Relaxed structures: Pbam Bi2Al4O9(010) on P21/m TiS3(10-1)

3 cells of Bi2Al4O9(010) on 4 of TiS3(10-1), with [101] along [101]; the film is strained by +1.6% and −2.4% in the plane and +0.1% along its normal. The learned potential PET-MAD placed the film on the substrate, for up to three pairs of terminations. DFT then relaxed up to 6 Å on each side of the interface, with the rest of the substrate held and the rest of the film rigid, and the same atoms of each slab alone.

The interface (60 Al, 30 Bi, 135 O, 120 S and 40 Ti atoms), relaxed in r2SCAN+rVV10:
385
Lattice="0 9.5479 0 -13.6113 0 0 0 0 60.48" pbc="T T F"
S -12.759 6.166 7.784
S -9.356 6.166 7.784
S -5.953 6.166 7.784
S -2.55 6.166 7.784
S -12.764 2.989 7.965
S -9.361 2.989 7.965
S -5.958 2.989 7.965
S -2.555 2.989 7.965
S -11.059 8.893 8.104
S -7.656 8.893 8.104
S -4.253 8.893 8.104
S -0.85 8.893 8.104
Ti -11.06 4.705 8.633
Ti -7.657 4.705 8.633
Ti -4.254 4.705 8.633
Ti -0.851 4.705 8.633
Ti -12.762 7.973 9.656
Ti -9.359 7.973 9.656
Ti -5.956 7.973 9.656
Ti -2.553 7.973 9.656
S -11.058 0.204 9.954
S -7.655 0.204 9.954
S -4.253 0.204 9.954
S -0.85 0.204 9.954
S -12.759 3.477 9.961
S -9.357 3.477 9.961
S -5.954 3.477 9.961
S -2.551 3.477 9.961
S -11.057 6.388 10.453
S -7.655 6.388 10.453
S -4.252 6.388 10.453
S -0.849 6.388 10.453
S -12.761 8.185 12.322
S -9.358 8.185 12.322
S -5.955 8.185 12.322
S -2.552 8.185 12.322
S -11.059 1.445 12.709
S -7.656 1.445 12.709
S -4.253 1.445 12.709
S -0.851 1.445 12.709
S -12.761 4.786 12.699
S -9.358 4.786 12.699
S -5.955 4.786 12.699
S -2.552 4.786 12.699
Ti -11.059 6.562 13.036
Ti -7.656 6.562 13.036
Ti -4.253 6.562 13.036
Ti -0.851 6.562 13.036
Ti -12.761 0.463 14.239
Ti -9.358 0.463 14.239
Ti -5.955 0.463 14.239
Ti -2.552 0.463 14.239
S -11.059 2.239 14.577
S -7.656 2.239 14.577
S -4.253 2.239 14.577
S -0.851 2.239 14.577
S -12.761 5.58 14.567
S -9.358 5.58 14.567
S -5.955 5.58 14.567
S -2.552 5.58 14.567
S -11.059 8.388 14.954
S -7.656 8.388 14.954
S -4.253 8.388 14.954
S -0.851 8.388 14.954
S -12.761 0.649 16.886
S -9.358 0.649 16.886
S -5.955 0.649 16.886
S -2.552 0.649 16.886
S -11.059 3.457 17.273
S -7.656 3.457 17.273
S -4.253 3.457 17.273
S -0.851 3.457 17.273
S -12.761 6.798 17.263
S -9.358 6.798 17.263
S -5.955 6.798 17.263
S -2.552 6.798 17.263
Ti -11.059 8.574 17.601
Ti -7.656 8.574 17.601
Ti -4.253 8.574 17.601
Ti -0.851 8.574 17.601
Ti -12.761 2.474 18.803
Ti -9.358 2.474 18.803
Ti -5.955 2.474 18.803
Ti -2.552 2.474 18.803
S -11.059 4.25 19.141
S -7.656 4.25 19.141
S -4.253 4.25 19.141
S -0.851 4.25 19.141
S -12.761 7.592 19.131
S -9.358 7.592 19.131
S -5.955 7.592 19.131
S -2.552 7.592 19.131
S -11.059 0.852 19.518
S -7.656 0.852 19.518
S -4.253 0.852 19.518
S -0.851 0.852 19.518
S -12.761 2.661 21.45
S -9.358 2.661 21.45
S -5.955 2.661 21.45
S -2.552 2.661 21.45
S -11.059 5.469 21.837
S -7.656 5.469 21.837
S -4.253 5.469 21.837
S -0.851 5.469 21.837
S -12.761 8.81 21.827
S -9.358 8.81 21.827
S -5.955 8.81 21.827
S -2.552 8.81 21.827
Ti -11.059 1.038 22.165
Ti -7.656 1.038 22.165
Ti -4.253 1.038 22.165
Ti -0.851 1.038 22.165
Ti -12.761 4.486 23.367
Ti -9.358 4.486 23.367
Ti -5.955 4.486 23.367
Ti -2.552 4.486 23.367
S -12.761 0.056 23.695
S -9.358 0.056 23.695
S -5.955 0.056 23.695
S -2.552 0.056 23.695
S -11.059 6.262 23.705
S -7.656 6.262 23.705
S -4.253 6.262 23.705
S -0.851 6.262 23.705
S -11.059 2.855 24.086
S -7.657 2.855 24.085
S -4.252 2.854 24.078
S -0.846 2.858 24.082
S -5.945 4.663 25.949
S -12.757 4.671 25.969
S -9.357 4.663 25.954
S -2.55 4.667 25.967
S -2.535 1.289 26.427
S -7.651 7.536 26.39
S -12.748 1.286 26.488
S -9.342 1.293 26.505
S -5.951 1.295 26.469
S -11.064 7.557 26.452
S -0.842 7.569 26.512
S -4.232 7.652 26.574
Ti -4.247 3.047 26.749
Ti -11.056 3.075 26.764
Ti -7.648 3.083 26.768
Ti -0.841 3.066 26.758
Ti -12.746 6.354 27.833
Ti -9.352 6.356 27.779
Ti -5.986 6.35 27.788
Ti -2.533 6.329 27.854
S -5.975 2.138 28.333
S -2.543 2.089 28.306
S -12.751 2.167 28.328
S -9.354 2.19 28.339
S -11.04 8.124 28.426
S -7.658 8.129 28.351
S -0.863 8.08 28.497
S -4.281 4.838 28.561
S -0.838 4.841 28.649
S -11.027 4.875 28.647
S -4.259 7.987 28.601
S -7.654 4.907 28.669
Bi -7.87 0.605 31.229
Bi -3.295 3.816 31.239
Bi -12.476 6.962 31.274
O -6.983 2.395 31.429
O -11.492 8.715 31.406
O -2.479 5.653 31.473
O -9.505 1.051 32.349
O -4.962 4.24 32.319
O -0.437 7.452 32.465
Al -5.958 2.876 32.752
Al -1.451 6.063 32.811
Al -10.503 9.226 32.755
O -11.619 6.135 33.035
O -4.881 1.451 33.1
O -2.569 3.019 33.12
O -0.357 4.64 33.104
O -9.419 7.809 33.094
O -7.087 9.342 33.056
Al -3.265 1.492 33.989
Al -0.945 3.1 33.985
Al -12.341 4.664 33.981
Al -10.01 6.275 33.964
Al -7.8 7.852 33.98
Al -5.477 9.464 33.971
O -11.387 0.144 34.196
O -6.821 3.335 34.211
O -12.755 2.88 34.33
O -8.214 6.061 34.332
O -2.317 6.493 34.266
O -3.679 9.245 34.334
O -1.462 1.362 34.419
O -10.542 4.551 34.421
O -6.003 7.736 34.427
Bi -8.18 1.394 35.148
Al -11.908 1.532 35.126
Bi -3.646 4.559 35.147
Al -7.365 4.718 35.131
Bi -12.727 7.764 35.156
Al -2.845 7.905 35.15
O -6.104 0.712 35.517
O -3.827 2.285 35.537
O -1.562 3.887 35.535
O -12.908 5.48 35.519
O -10.64 7.075 35.508
O -8.375 8.665 35.517
O -10.675 2.261 36.192
O -6.14 5.447 36.2
O -1.598 8.629 36.198
O -12.981 0.718 36.276
O -8.445 3.902 36.275
O -3.92 7.104 36.297
Bi -1.432 1.195 36.564
Al -5.096 1.685 36.623
Bi -10.505 4.374 36.562
Al -0.555 4.874 36.624
Bi -5.978 7.558 36.571
Al -9.632 8.05 36.616
O -6.08 3 37.231
O -1.542 6.185 37.234
O -10.617 9.364 37.229
O -8.328 1.404 37.31
O -3.79 4.587 37.314
O -12.864 7.768 37.316
O -4.434 0.707 37.913
Al -10.147 1.474 37.911
Al -7.801 3.119 37.916
O -13.508 3.89 37.913
Al -5.61 4.656 37.911
Al -3.264 6.302 37.916
O -8.971 7.072 37.913
Al -1.073 7.839 37.911
Al -12.338 9.485 37.916
O -0.54 0.022 38.475
O -9.614 3.205 38.475
O -5.077 6.387 38.475
O -11.866 1.587 38.612
O -7.329 4.77 38.612
O -2.792 7.952 38.612
Bi -7.483 0.178 39.247
Al -12.831 2.933 39.208
Bi -2.946 3.361 39.247
Al -8.294 6.115 39.208
Bi -12.02 6.543 39.247
Al -3.757 9.298 39.208
O -9.531 0.707 39.593
O -7.274 2.288 39.591
O -4.994 3.89 39.593
O -2.737 5.47 39.591
O -0.457 7.072 39.593
O -11.811 8.653 39.591
O -2.725 0.705 40.292
O -0.467 2.288 40.292
O -11.8 3.888 40.292
O -9.541 5.471 40.292
O -7.262 7.07 40.292
O -5.004 8.653 40.292
Bi -0.675 0.18 40.637
Bi -9.749 3.362 40.637
Bi -5.212 6.545 40.637
Al -6.026 2.932 40.675
Al -1.489 6.115 40.675
Al -10.563 9.298 40.675
O -5.058 1.589 41.27
O -0.521 4.771 41.27
O -9.595 7.954 41.27
O -7.343 0.022 41.407
O -2.806 3.205 41.407
O -11.88 6.387 41.407
O -11.246 0.704 41.968
Al -3.341 1.474 41.973
Al -0.994 3.121 41.966
O -6.709 3.887 41.968
Al -12.415 4.657 41.973
Al -10.068 6.303 41.966
O -2.172 7.069 41.968
Al -7.878 7.839 41.973
Al -5.531 9.486 41.966
O -1.529 1.389 42.531
O -10.604 4.572 42.531
O -6.066 7.754 42.531
O -12.888 3.005 42.669
O -8.351 6.188 42.669
O -3.814 9.37 42.669
Bi -8.2 1.234 43.302
Al -11.922 1.66 43.264
Bi -3.663 4.416 43.302
Al -7.385 4.843 43.264
Bi -12.737 7.599 43.302
Al -2.848 8.026 43.264
O -6.151 0.706 43.646
O -3.87 2.308 43.648
O -1.613 3.888 43.646
O -12.944 5.49 43.648
O -10.688 7.071 43.646
O -8.407 8.673 43.648
O -12.954 0.705 44.347
O -10.676 2.306 44.348
O -8.416 3.888 44.347
O -6.138 5.489 44.348
O -3.879 7.071 44.347
O -1.601 8.671 44.348
Bi -1.393 1.233 44.693
Al -5.117 1.66 44.73
Bi -10.467 4.416 44.693
Al -0.58 4.842 44.73
Bi -5.93 7.599 44.693
Al -9.655 8.025 44.73
O -6.082 3.005 45.326
O -1.545 6.188 45.326
O -10.619 9.37 45.326
O -8.335 1.388 45.463
O -3.798 4.571 45.463
O -12.872 7.754 45.463
O -4.434 0.707 46.025
Al -10.147 1.474 46.023
Al -7.801 3.119 46.028
O -13.508 3.89 46.025
Al -5.61 4.656 46.023
Al -3.264 6.302 46.028
O -8.971 7.072 46.025
Al -1.073 7.839 46.023
Al -12.338 9.485 46.028
O -0.54 0.022 46.587
O -9.614 3.205 46.587
O -5.077 6.387 46.587
O -11.867 1.599 46.704
O -7.33 4.781 46.704
O -2.793 7.964 46.704
Al -12.854 2.907 47.322
Al -8.316 6.09 47.322
Al -3.779 9.273 47.322
Bi -7.434 0.215 47.355
Bi -2.897 3.398 47.355
Bi -11.971 6.581 47.355
O -9.498 0.699 47.65
O -4.961 3.881 47.65
O -0.423 7.064 47.65
O -7.278 2.335 47.736
O -2.741 5.517 47.736
O -11.815 8.7 47.736
O -2.767 0.705 48.421
O -0.505 2.3 48.417
O -11.841 3.888 48.421
O -9.579 5.482 48.417
O -7.304 7.07 48.421
O -5.042 8.665 48.417
Bi -0.681 0.005 48.773
Al -6.035 3.059 48.792
Bi -9.755 3.187 48.773
Al -1.498 6.242 48.792
Bi -5.218 6.37 48.773
Al -10.572 9.424 48.792
O -7.409 0.04 49.489
O -2.872 3.222 49.489
O -11.946 6.405 49.489
O -5.2 1.721 49.601
O -0.663 4.903 49.601
O -9.737 8.086 49.601
O -11.1 1.28 49.688
O -6.563 4.463 49.688
O -2.026 7.646 49.688
Al -3.4 1.505 49.963
Al -1.08 3.114 49.95
Al -12.475 4.688 49.963
Al -10.155 6.297 49.95
Al -7.938 7.87 49.963
Al -5.617 9.48 49.95
O -13.069 3.151 50.818
O -8.532 6.334 50.818
O -3.995 9.517 50.818
O -1.827 1.674 50.932
O -10.901 4.857 50.932
O -6.364 8.039 50.932
Al -11.992 1.729 51.127
Al -7.455 4.912 51.127
Al -2.918 8.095 51.127
O -13.015 0.358 51.476
O -8.478 3.541 51.476
O -3.941 6.724 51.476
O -11.005 2.207 52.474
O -6.468 5.389 52.474
O -1.931 8.572 52.474
Bi -0.985 0.778 52.687
Bi -10.06 3.961 52.687
Bi -5.522 7.143 52.687

The strained slab of Pbam Bi2Al4O9(010) alone (60 Al, 30 Bi and 135 O atoms), relaxed in r2SCAN+rVV10:
225
Lattice="0 9.5479 0 -13.6113 0 0 0 0 34.56" pbc="T T F"
Bi -7.87 0.615 6.562
Bi -3.332 3.797 6.561
Bi -12.406 6.98 6.562
O -6.956 2.387 6.777
O -2.419 5.569 6.777
O -11.493 8.752 6.777
O -9.465 1.046 7.743
O -4.928 4.229 7.743
O -0.391 7.411 7.743
Al -5.947 2.858 8.11
Al -1.41 6.04 8.11
Al -10.484 9.223 8.11
O -2.518 2.933 8.339
O -11.593 6.115 8.34
O -7.056 9.298 8.339
O -4.869 1.432 8.42
O -0.332 4.615 8.42
O -9.406 7.797 8.42
Al -3.248 1.468 9.294
Al -0.925 3.078 9.282
Al -12.322 4.651 9.294
Al -10 6.26 9.282
Al -7.785 7.834 9.294
Al -5.462 9.443 9.282
O -11.367 0.124 9.555
O -12.738 2.861 9.643
O -6.829 3.307 9.555
O -8.201 6.044 9.643
O -2.292 6.49 9.555
O -3.663 9.226 9.643
O -1.453 1.354 9.746
O -10.527 4.536 9.746
O -5.99 7.719 9.746
Bi -8.176 1.386 10.466
Al -11.899 1.524 10.457
Bi -3.639 4.568 10.466
Al -7.362 4.706 10.456
Bi -12.713 7.751 10.466
Al -2.824 7.889 10.457
O -6.092 0.695 10.827
O -3.821 2.282 10.833
O -1.555 3.877 10.826
O -12.895 5.465 10.833
O -10.63 7.06 10.827
O -8.358 8.647 10.833
O -10.664 2.254 11.515
O -6.127 5.436 11.515
O -1.59 8.619 11.515
O -12.978 0.715 11.601
O -8.441 3.898 11.601
O -3.904 7.08 11.601
Bi -1.427 1.186 11.885
Al -5.084 1.675 11.93
Bi -10.501 4.368 11.885
Al -0.547 4.857 11.93
Bi -5.964 7.551 11.885
Al -9.621 8.04 11.93
O -6.069 2.988 12.545
O -1.532 6.17 12.545
O -10.606 9.353 12.545
O -8.317 1.393 12.627
O -3.78 4.576 12.627
O -12.854 7.758 12.627
O -4.424 0.696 13.228
Al -10.137 1.463 13.225
Al -7.791 3.109 13.23
O -13.498 3.879 13.228
Al -5.6 4.645 13.225
Al -3.254 6.291 13.23
O -8.961 7.061 13.228
Al -1.063 7.828 13.225
Al -12.328 9.474 13.23
O -0.53 0.011 13.789
O -9.604 3.194 13.789
O -5.067 6.377 13.789
O -11.856 1.576 13.927
O -7.319 4.759 13.927
O -2.782 7.942 13.927
Al -12.821 2.922 14.522
Al -8.284 6.104 14.522
Al -3.747 9.287 14.522
Bi -7.473 0.167 14.561
Bi -2.936 3.35 14.561
Bi -12.01 6.533 14.561
O -9.521 0.696 14.907
O -7.264 2.277 14.906
O -4.984 3.879 14.907
O -2.727 5.46 14.906
O -0.447 7.061 14.907
O -11.801 8.642 14.906
O -2.715 0.694 15.606
O -0.457 2.277 15.607
O -11.789 3.877 15.606
O -9.531 5.46 15.607
O -7.252 7.059 15.606
O -4.994 8.643 15.607
Bi -0.665 0.169 15.951
Al -6.016 2.922 15.989
Bi -9.739 3.352 15.951
Al -1.479 6.104 15.989
Bi -5.202 6.534 15.951
Al -10.553 9.287 15.989
O -5.048 1.578 16.584
O -0.511 4.761 16.584
O -9.585 7.943 16.584
O -7.333 0.011 16.721
O -2.796 3.194 16.721
O -11.87 6.377 16.721
O -11.236 0.693 17.282
Al -3.331 1.463 17.287
Al -0.984 3.11 17.28
O -6.699 3.876 17.282
Al -12.405 4.646 17.287
Al -10.058 6.293 17.28
O -2.162 7.059 17.282
Al -7.868 7.828 17.287
Al -5.521 9.475 17.28
O -1.519 1.378 17.846
O -10.594 4.561 17.846
O -6.056 7.743 17.846
O -12.878 2.994 17.983
O -8.341 6.177 17.983
O -3.804 9.359 17.983
Bi -8.19 1.223 18.616
Al -11.912 1.65 18.578
Bi -3.653 4.405 18.616
Al -7.375 4.832 18.578
Bi -12.727 7.588 18.616
Al -2.838 8.015 18.578
O -6.141 0.695 18.961
O -3.86 2.297 18.962
O -1.603 3.877 18.961
O -12.934 5.479 18.962
O -10.678 7.06 18.961
O -8.397 8.662 18.962
O -12.943 0.695 19.661
O -10.665 2.295 19.662
O -8.406 3.877 19.661
O -6.128 5.478 19.662
O -3.869 7.06 19.661
O -1.591 8.661 19.662
Bi -1.383 1.223 20.007
Al -5.107 1.649 20.044
Bi -10.457 4.405 20.007
Al -0.57 4.831 20.044
Bi -5.92 7.588 20.007
Al -9.644 8.014 20.044
O -6.072 2.994 20.64
O -1.535 6.177 20.64
O -10.609 9.359 20.64
O -8.325 1.378 20.777
O -3.788 4.56 20.777
O -12.862 7.743 20.777
O -4.424 0.696 21.34
Al -10.137 1.463 21.337
Al -7.791 3.109 21.342
O -13.498 3.879 21.34
Al -5.6 4.645 21.337
Al -3.254 6.291 21.342
O -8.961 7.061 21.34
Al -1.063 7.828 21.337
Al -12.328 9.474 21.342
O -0.53 0.011 21.901
O -9.604 3.194 21.901
O -5.067 6.377 21.901
O -11.857 1.588 22.019
O -7.32 4.771 22.019
O -2.783 7.953 22.019
Al -12.843 2.897 22.637
Al -8.306 6.079 22.637
Al -3.769 9.262 22.637
Bi -7.424 0.205 22.67
Bi -2.887 3.387 22.67
Bi -11.961 6.57 22.67
O -9.488 0.688 22.964
O -4.95 3.87 22.964
O -0.413 7.053 22.964
O -7.268 2.324 23.05
O -2.731 5.506 23.05
O -11.805 8.689 23.05
O -2.757 0.694 23.735
O -0.495 2.289 23.731
O -11.831 3.877 23.735
O -9.569 5.472 23.731
O -7.294 7.059 23.735
O -5.032 8.654 23.731
Al -6.025 3.048 24.106
Bi -9.745 3.177 24.087
Al -1.488 6.231 24.106
Bi -5.208 6.359 24.087
Al -10.562 9.414 24.106
Bi -0.671 9.542 24.087
O -7.399 0.029 24.803
O -2.861 3.211 24.803
O -11.936 6.394 24.803
O -5.19 1.71 24.916
O -0.653 4.893 24.916
O -9.727 8.075 24.916
O -11.09 1.27 25.002
O -6.553 4.452 25.002
O -2.016 7.635 25.002
Al -3.39 1.494 25.277
Al -1.07 3.104 25.265
Al -12.464 4.677 25.277
Al -10.144 6.286 25.265
Al -7.927 7.859 25.277
Al -5.607 9.469 25.265
O -13.059 3.141 26.132
O -8.522 6.323 26.132
O -3.985 9.506 26.132
O -1.816 1.663 26.246
O -10.891 4.846 26.246
O -6.354 8.028 26.246
Al -11.982 1.719 26.441
Al -7.445 4.901 26.441
Al -2.908 8.084 26.441
O -13.005 0.347 26.79
O -8.468 3.53 26.79
O -3.931 6.713 26.79
O -10.995 2.196 27.788
O -6.458 5.378 27.788
O -1.921 8.561 27.788
Bi -0.975 0.767 28.001
Bi -10.05 3.95 28.001
Bi -5.512 7.132 28.001
